Relaxed structures: Fm-3m NbN(100) on Fd-3m LiGa(111)

5 cells of NbN(100) on 3 of LiGa(111), with [001] along [10-1]; the film is strained by +2.4% and −1.4% in the plane and +0.1% along its normal. The learned potential PET-MAD placed the film on the substrate, for up to three pairs of terminations. DFT then relaxed up to 6 Å on each side of the interface, with the rest of the substrate held and the rest of the film rigid, and the same atoms of each slab alone.

The strained slab of Fm-3m NbN(100) alone (30 N and 30 Nb atoms), relaxed in r2SCAN+rVV10:
60
Lattice="4.341 0 0 -2.1705 11.2783 0 0 0 25.6" pbc="T T F"
N -0.095 2.078 7.111
N -0.095 11.056 7.131
N 2.082 4.192 7.159
N -0.091 6.552 7.232
N 2.08 8.758 7.276
Nb 2.077 1.985 7.478
Nb -0.089 4.314 7.49
Nb 2.078 6.397 7.502
Nb -0.092 8.882 7.506
Nb 2.077 11.198 7.505
Nb -0.092 1.883 9.401
N 2.076 2.004 9.536
Nb 2.055 4.35 9.463
Nb -0.077 6.305 9.497
Nb 2.068 8.84 9.492
Nb -0.087 10.833 9.453
N -0.117 4.076 9.553
N 2.092 6.611 9.591
N -0.102 8.597 9.571
N 2.085 11.02 9.636
N -0.093 2.083 11.643
N 2.085 4.355 11.683
N -0.1 6.524 11.691
N 2.089 8.904 11.701
N -0.095 11.04 11.682
Nb 2.078 2.101 11.82
Nb -0.083 4.29 11.782
Nb 2.072 6.675 11.83
Nb -0.08 8.77 11.805
Nb 2.079 11.197 11.857
Nb -0.095 1.711 13.907
N 2.076 1.711 13.907
N -0.095 3.967 13.907
Nb 2.076 3.967 13.907
Nb -0.095 6.222 13.907
N 2.076 6.222 13.907
N -0.095 8.478 13.907
Nb 2.076 8.478 13.907
Nb -0.095 10.734 13.907
N 2.076 10.734 13.907
N -0.094 1.723 16.068
N 2.076 3.978 16.068
N -0.094 6.234 16.068
N 2.076 8.489 16.068
N -0.094 10.745 16.068
Nb 2.078 1.722 16.252
Nb -0.092 3.978 16.252
Nb 2.078 6.234 16.252
Nb -0.092 8.489 16.252
Nb 2.078 10.745 16.252
Nb -0.089 1.712 18.172
Nb 2.082 3.968 18.172
Nb -0.089 6.224 18.172
Nb 2.082 8.479 18.172
Nb -0.089 10.735 18.172
N 2.083 1.714 18.448
N -0.087 3.97 18.448
N 2.083 6.226 18.448
N -0.087 8.481 18.448
N 2.083 10.737 18.448
